Relaxed surfaces of NPCl2Zn4 (I-42m)

Miller indices refer to the conventional cell with roughly a = 5.2 Å, c = 10.9 Å. A slab's termination, or an adsorbate's site, needn't be the most stable one. Unless it was free, the lattice is the bulk crystal's, which may come from another functional.

A (001) slab (6 Cl, 3 N, 3 P and 12 Zn atoms), relaxed in r2SCAN+rVV10:
24
Lattice="5.2772 0 0 0 5.2772 0 0 0 29.903" pbc="T T F"
Cl 0 2.639 7.015
Zn 4.287 1.356 8.699
Zn 0.99 3.921 8.699
N 0 0 9.632
P 2.639 2.639 9.593
Zn 1.241 1.13 10.568
Zn 4.036 4.147 10.568
Cl 2.639 0 12.287
Cl 0 2.639 12.291
Zn 3.834 1.473 14.002
Zn 1.443 3.804 14.002
P 0 0 14.951
N 2.639 2.639 14.951
Zn 1.443 1.473 15.901
Zn 3.834 3.804 15.901
Cl 2.639 0 17.616
Cl 0 2.639 17.612
Zn 4.036 1.13 19.335
Zn 1.241 4.147 19.335
N 0 0 20.271
P 2.639 2.639 20.31
Zn 0.99 1.356 21.204
Zn 4.287 3.921 21.204
Cl 0 2.639 22.888

A (110) slab (12 Cl, 6 N, 6 P and 24 Zn atoms), relaxed in r2SCAN+rVV10 with the first 24 atoms held:
48
Lattice="7.4632 0 0 0 10.642 0 0 0 25.1347" pbc="T T F"
Zn 3.732 4.372 10.505
Zn 0 9.693 10.505
Cl 1.866 2.66 10.702
Cl 5.597 2.66 10.702
Cl 1.866 7.981 10.702
Cl 5.597 7.981 10.702
Zn 0 4.372 10.898
Zn 3.732 9.693 10.898
P 0 0 12.567
N 3.732 0 12.567
Zn 2.062 0.949 12.567
Zn 5.401 0.949 12.567
N 0 5.321 12.567
P 3.732 5.321 12.567
Zn 1.67 6.27 12.567
Zn 5.794 6.27 12.567
Zn 0 4.372 14.237
Zn 3.732 9.693 14.237
Cl 1.866 2.66 14.433
Cl 5.597 2.66 14.433
Cl 1.866 7.981 14.433
Cl 5.597 7.981 14.433
Zn 3.732 4.372 14.629
Zn 0 9.693 14.629
Cl 1.646 2.058 6.948
Cl 5.817 2.058 6.948
Zn 1.6 10.49 8.039
Zn 5.864 10.49 8.039
Zn 1.945 4.37 8.092
Zn 5.518 4.37 8.092
Zn 3.732 2.108 8.448
N 0 9.591 8.541
N 3.732 4.071 8.596
P 0 5.367 8.668
Zn 0 7.66 8.68
P 3.732 10.477 8.758
P 0 5.156 16.376
P 3.732 0.046 16.467
Zn 3.732 2.339 16.455
N 0 9.392 16.539
N 3.732 4.27 16.593
Zn 0 7.429 16.687
Zn 1.786 9.691 17.043
Zn 5.677 9.691 17.043
Zn 2.132 5.169 17.096
Zn 5.331 5.169 17.096
Cl 2.085 7.379 18.187
Cl 5.378 7.379 18.187

A (103) slab (16 Cl, 8 N, 8 P and 32 Zn atoms), relaxed in r2SCAN+rVV10:
64
Lattice="5.2772 0 0 0 19.0761 0 0 0 25.7674" pbc="T T F"
P 2.716 1.856 6.489
Zn 1.193 0.591 7.446
Zn 1.8 3.555 7.613
Cl 2.627 5.657 7.74
Cl 5.236 15.464 7.709
Zn 3.895 1.298 8.367
N 2.649 9.613 8.409
Zn 4.26 17.368 8.532
Zn 1.456 8.241 8.616
N 5.217 19.036 8.653
Zn 1.974 11.165 9.099
Cl 2.591 13.303 9.07
Cl 0.02 3.563 9.184
Zn 3.96 9.048 9.596
Zn 1.038 15.191 9.803
Zn 3.682 5.595 9.888
P 5.245 7.249 9.909
P 2.535 16.925 9.926
Zn 1.135 18.699 10.149
Cl 5.255 11.124 10.469
Cl 2.606 1.544 10.7
Zn 4.021 13.216 11.171
N 5.214 14.706 11.336
Zn 1.404 3.65 11.373
N 2.586 5.166 11.415
Zn 4 16.176 11.48
Zn 1.432 6.711 11.589
Cl 2.583 8.804 12.202
Cl 5.182 18.392 12.224
Zn 1.127 14.219 12.743
Zn 3.818 4.759 12.818
P 2.587 12.478 12.781
Zn 1.179 10.716 12.949
Zn 3.766 1.255 13.024
P 5.226 2.997 12.987
Cl 2.544 16.159 13.543
Cl 5.221 6.671 13.565
Zn 4.071 8.764 14.178
Zn 1.361 18.375 14.288
N 2.575 0.769 14.431
N 5.224 10.309 14.352
Zn 4.043 11.825 14.394
Zn 1.382 2.259 14.596
Cl 5.245 13.931 15.067
Cl 2.616 4.351 15.298
Zn 3.774 15.852 15.618
P 5.174 17.626 15.841
P 2.607 8.226 15.858
Zn 1.044 9.88 15.879
Zn 3.677 0.284 15.965
Zn 1.321 6.427 16.171
Cl 2.659 11.912 16.583
Cl 5.23 2.172 16.697
Zn 4.612 4.31 16.668
N 2.579 15.515 17.114
Zn 4.094 7.234 17.151
Zn 1.622 17.182 17.235
N 0.01 5.862 17.358
Zn 1.256 14.177 17.4
Cl 5.265 9.818 18.028
Cl 2.598 0.011 18.059
Zn 4.439 11.92 18.155
Zn 3.831 14.884 18.322
P 0.078 13.619 19.278

A (105) slab (12 Cl, 6 N, 6 P and 24 Zn atoms), relaxed in r2SCAN+rVV10 with the first 19 atoms held:
48
Lattice="5.2772 0 0 -2.6386 14.2257 0 0 0 25.6248" pbc="T T F"
Zn 4.097 0.536 10.704
Cl 2.639 4.976 10.759
Zn -1.458 9.158 10.918
P 0 10.865 11.253
Zn -1.458 12.572 11.588
Cl 0 2.529 11.746
Zn 1.458 6.968 11.801
N 2.639 8.418 12.24
Cl 2.639 0.081 12.733
Zn 1.458 9.868 12.678
Zn 3.819 4.264 12.892
P 0 5.971 13.227
Zn 3.819 7.678 13.562
Cl 2.639 11.86 13.72
Zn 1.458 2.074 13.775
N 2.639 3.524 14.214
Zn 1.458 4.974 14.652
Cl 0 9.413 14.707
Zn 1.181 13.595 14.866
P 2.847 6.266 6.737
Zn 1.289 4.878 7.412
Cl 0.053 12.328 7.776
Zn 1.92 7.786 8.092
Zn 4.131 2.642 8.284
N 0.042 4.036 8.487
Zn 4.042 5.51 8.558
Cl 2.681 9.786 8.731
Zn -1.288 13.726 8.982
P 2.541 1.464 9.208
Cl 0.08 7.393 9.597
Zn 1.229 3.243 9.844
Zn 1.371 11.884 9.754
N 2.625 13.296 10.236
P 0.01 1.058 15.143
Zn 3.712 2.652 15.612
Cl 2.686 6.891 15.739
Zn -1.109 11.471 15.947
N 0.02 12.957 16.242
Cl 0.06 4.423 16.659
Zn 1.478 0.261 16.759
Zn 1.313 8.776 17.039
Zn -0.526 6.463 17.178
P 2.592 10.588 17.355
Zn 1.397 12.581 17.518
Cl 2.637 2.138 17.585
N 0.063 7.899 18.117
Zn -1.202 9.201 18.189
Cl -2.528 13.964 18.669

A (102) slab (12 Cl, 6 N, 6 P and 24 Zn atoms), relaxed in r2SCAN+rVV10:
48
Lattice="5.2772 0 0 0 14.9883 0 0 0 24.041" pbc="T T F"
P 2.664 1.666 6.846
Cl 2.626 13.125 7.222
N 2.631 9.385 7.257
Cl 2.608 5.59 7.377
Zn 1.984 11.048 7.626
Zn 1.749 3.506 7.673
Zn 1.462 8.053 7.737
Zn 1.211 0.389 7.945
Zn 3.945 9.104 8.536
Zn 3.943 1.365 8.702
Cl 5.254 11.307 9.019
N 5.183 0.012 9.246
Cl 5.24 3.704 9.206
P 5.236 7.435 9.239
Zn 4.026 13.458 9.306
Zn 3.68 5.816 9.542
Zn 1.041 14.862 10.811
Cl 2.537 1.915 11.046
Zn 1.42 7.206 10.982
P 2.544 13.142 11.016
N 2.563 5.648 11.1
Cl 2.564 9.392 11.132
Zn 1.374 4.163 11.347
Zn 1.161 11.412 11.486
Zn 3.8 5.496 12.555
Zn 4.012 12.745 12.694
Cl 5.203 7.517 12.909
N 5.201 11.26 12.941
Cl 5.176 0.005 12.995
P 5.183 3.766 13.025
Zn 4.059 9.702 13.059
Zn 3.679 2.047 13.23
Zn 1.041 11.092 14.499
Zn 1.387 3.45 14.735
N 2.544 1.908 14.795
P 2.597 9.473 14.803
Cl 2.601 13.205 14.835
Cl 2.616 5.601 15.023
Zn 1.304 0.555 15.339
Zn 1.306 7.804 15.505
Zn 3.85 1.531 16.096
Zn 4.101 8.855 16.304
Zn 4.622 5.86 16.415
Zn 4.388 13.402 16.368
Cl 5.247 11.318 16.664
Cl 5.264 3.783 16.819
N 5.27 7.523 16.784
P 0.026 0.254 17.195

A (217) slab (16 Cl, 8 N, 8 P and 32 Zn atoms), relaxed in r2SCAN+rVV10 with the first 25 atoms held:
64
Lattice="9.8963 0 0 -1.4071 11.7161 0 0 0 23.9703" pbc="T T F"
Zn 1.768 8.939 10.098
Cl 7.856 11.64 10.29
N 2.908 7.48 10.61
Zn 4.677 8.225 10.55
Zn 1.62 0.976 10.804
Cl 7.856 3.32 10.93
Zn 4.973 0.065 10.988
P 1.501 10.877 11.249
Zn 0.361 4.016 11.376
Cl 6.449 6.717 11.569
Zn 3.27 3.302 11.828
N 1.501 2.557 11.888
Zn 8.702 7.769 12.082
Cl 5.042 10.114 12.208
Zn 2.159 6.859 12.266
P 0.094 5.954 12.527
Zn 7.443 10.809 12.654
Cl 5.042 1.794 12.847
Zn 0.456 10.095 13.106
N 8.583 9.35 13.166
Zn 7.295 2.846 13.36
Zn 0.752 1.936 13.544
Cl 3.635 5.191 13.486
P 8.583 1.031 13.805
Zn 6.036 5.886 13.932
P 8.25 2.196 6.748
Cl 4.021 6.167 7.119
Zn 7.73 4.153 7.63
Cl 2.069 9.538 7.685
Zn 0.259 2.556 7.856
Zn 6.079 6.843 8.002
Cl 2.062 1.287 8.203
Zn 3.948 10.545 8.356
Zn 7.119 1.288 8.466
P 5.626 8.986 8.514
N 7.379 5.627 8.682
Cl 0.794 4.724 8.819
Zn 4.339 2.008 8.967
N 5.547 0.56 9.163
Zn 7.528 9.684 9.315
Zn 3.147 6.037 9.355
Cl -0.557 8.273 9.457
P 4.109 4.026 9.867
Zn 6.197 4.737 9.961
Zn 8.816 5.938 9.975
Cl 2.141 8.505 14.085
N 7.129 4.417 14.397
Zn 8.921 5.082 14.475
Cl 2.225 0.311 14.582
Zn 4.265 9.54 14.841
Zn 7.828 8.929 14.928
P 5.8 7.832 15.041
Cl 0.777 3.81 15.376
Zn 6.21 11.614 15.551
N 4.429 11.103 15.762
Zn 6.329 3.645 15.911
Cl -0.555 6.867 16.064
Zn 4.951 0.897 16.201
Zn 1.492 6.051 16.39
Zn 4.405 6.975 16.511
Cl 8.01 10.437 16.601
Zn 3.827 4.323 17.268
N 3.074 5.994 17.273
P 5.241 2.667 17.561

A (114) slab (10 Cl, 5 N, 5 P and 20 Zn atoms), relaxed in r2SCAN+rVV10 with the first 13 atoms held:
40
Lattice="7.4632 0 0 3.7316 9.1658 0 0 0 23.6883" pbc="T T F"
Zn 7.463 8.088 10.023
P 3.732 6.178 10.219
N 7.463 6.178 10.219
Cl 1.866 0.076 11.303
Cl 5.597 0.076 11.303
Zn 2.062 2.589 11.613
Zn 5.401 2.589 11.613
Zn 7.463 5.369 11.962
Zn 3.732 5.05 12.189
N 3.732 3.14 12.386
P 7.463 3.14 12.386
Cl 5.597 6.203 13.469
Cl 9.329 6.203 13.469
Cl 5.592 6.282 6.947
Cl 9.334 6.282 6.947
Zn 5.364 8.44 7.567
Zn 9.562 8.44 7.567
P 3.732 0.048 7.952
N 7.463 0.01 8.221
Zn 7.463 1.818 8.556
Zn 3.732 2.142 8.573
Cl 1.754 3.305 8.705
Cl 5.709 3.305 8.705
Zn 5.79 5.861 9.337
Zn 9.136 5.861 9.337
Zn 3.732 8.412 10.072
Zn 5.373 8.477 14.109
Zn 9.554 8.477 14.109
Zn 3.732 2.396 14.247
Zn 7.463 2.076 14.436
P 3.732 0.086 14.465
N 7.463 0.084 14.682
Cl 1.861 3.033 15.544
Cl 5.603 3.033 15.544
Zn 7.463 0.231 16.551
Zn 7.463 8.898 16.634
N 7.463 8.469 18.409
P 7.463 0.642 18.734
Zn 5.728 8.836 18.819
Zn 9.198 8.836 18.819
